Relaxed surfaces of ZnInAsSe (Pmn21)

Miller indices refer to the conventional cell with roughly a = 4.2 Å, b = 8.2 Å, c = 5.9 Å. A slab's termination, or an adsorbate's site, needn't be the most stable one. Unless it was free, the lattice is the bulk crystal's, which may come from another functional.

A (122) slab (10 As, 10 In, 10 Se and 10 Zn atoms), relaxed in r2SCAN+rVV10 with the first 8 atoms held:
40
Lattice="10.1537 0 0 3.354 9.6081 0 0 0 22.8437" pbc="T T F"
As 6.613 7.538 11.314
Zn 9.293 0.261 11.438
Zn 2.462 2.682 11.405
Se 3.197 5.072 11.425
In 5.87 5.059 11.448
In 9.213 7.473 11.428
As 6.875 0.248 11.46
Se 10.145 2.61 11.53
As 6.556 0.397 6.893
As 10.179 2.799 6.948
Se 6.515 7.572 7.212
Se 3.297 5.167 7.282
In 9.057 0.595 7.627
In 9.065 7.73 7.736
Zn 2.248 3.046 7.791
Zn 5.599 5.423 7.833
In 9.281 3.774 9.216
In 5.901 1.385 9.288
As 6.67 3.867 9.271
Zn 2.53 6.261 9.309
Zn 5.836 8.688 9.312
Se 3.228 1.468 9.364
As 10.256 6.188 9.403
Se 3.359 8.625 9.444
As 3.297 1.499 13.355
Se 3.263 8.581 13.405
In 5.89 1.499 13.544
Zn 9.242 3.842 13.556
As 6.823 3.918 13.604
Zn 2.503 6.183 13.618
Se 10.143 6.17 13.565
In 5.95 8.609 13.63
Zn 9.038 0.517 14.928
In 2.33 3.101 15.097
Zn 8.975 7.692 15.088
In 5.61 5.496 15.282
Se 6.787 0.168 15.647
Se 9.952 2.633 15.59
As 3.082 5.411 15.876
As 6.746 7.722 15.952

A (010) slab (4 As, 4 In, 4 Se and 4 Zn atoms), relaxed in r2SCAN+rVV10:
16
Lattice="4.1686 0 0 0 5.8357 0 0 0 29.0907" pbc="T T F"
Se 0 1.559 7.058
Zn 2.084 2.655 7.681
As 2.084 4.464 9.229
In 0 0.159 9.306
In 2.084 3.069 11.44
As 0 1.525 11.544
Zn 0 0.131 13.516
Se 2.084 4.585 13.63
Se 0 1.668 15.461
Zn 2.084 3.048 15.575
As 2.084 4.443 17.547
In 0 0.151 17.65
In 2.084 3.077 19.784
As 0 1.546 19.862
Zn 0 5.573 21.41
Se 2.084 4.476 22.032

A (100) slab (6 As, 6 In, 6 Se and 6 Zn atoms), relaxed in r2SCAN+rVV10:
24
Lattice="5.8357 0 0 0 8.3091 0 0 0 24.7616" pbc="T T F"
As 4.528 2.99 6.78
Se 4.482 7.392 7.158
In 3.304 5.1 7.608
Zn 3.316 1.146 7.719
In 5.807 3.115 9.08
Zn 5.806 7.314 9.205
Se 1.512 0.951 9.339
As 1.362 5.326 9.276
As 4.341 2.979 11.262
Se 4.431 7.369 11.318
Zn 2.911 1.03 11.416
In 2.911 5.157 11.389
Zn 5.829 7.279 13.346
Se 1.513 0.94 13.444
In 5.828 3.152 13.373
As 1.423 5.33 13.499
Se 4.43 7.359 15.422
As 4.28 2.983 15.485
Zn 2.888 0.995 15.556
In 2.889 5.194 15.682
Zn 0.398 7.163 17.042
In 0.386 3.209 17.153
Se 1.564 0.917 17.603
As 1.61 5.32 17.981

A (110) slab (6 As, 6 In, 6 Se and 6 Zn atoms), relaxed in r2SCAN+rVV10:
24
Lattice="5.8357 0 0 0 9.2962 0 0 0 26.4794" pbc="T T F"
As 4.609 5.638 7.78
Zn 3.047 4.037 8.349
Se 1.46 2.534 9.036
In 3.381 7.22 9.425
In 0.045 4.63 9.913
Se 4.523 0.157 9.989
Zn 2.91 1.76 10.932
As 1.384 6.647 10.952
As 4.323 3.589 11.746
Zn 5.816 8.477 11.827
Se 1.539 0.838 12.781
In 2.921 5.538 12.774
In 0.003 2.824 13.705
Se 4.457 7.523 13.698
As 1.405 4.773 14.733
Zn 2.898 9.181 14.652
As 4.302 1.715 15.528
Zn 5.828 6.602 15.547
Se 1.605 8.205 16.491
In 2.963 3.732 16.566
In 0.463 1.141 17.054
Se 4.378 5.827 17.443
Zn 0.129 4.324 18.13
As 1.691 2.724 18.7
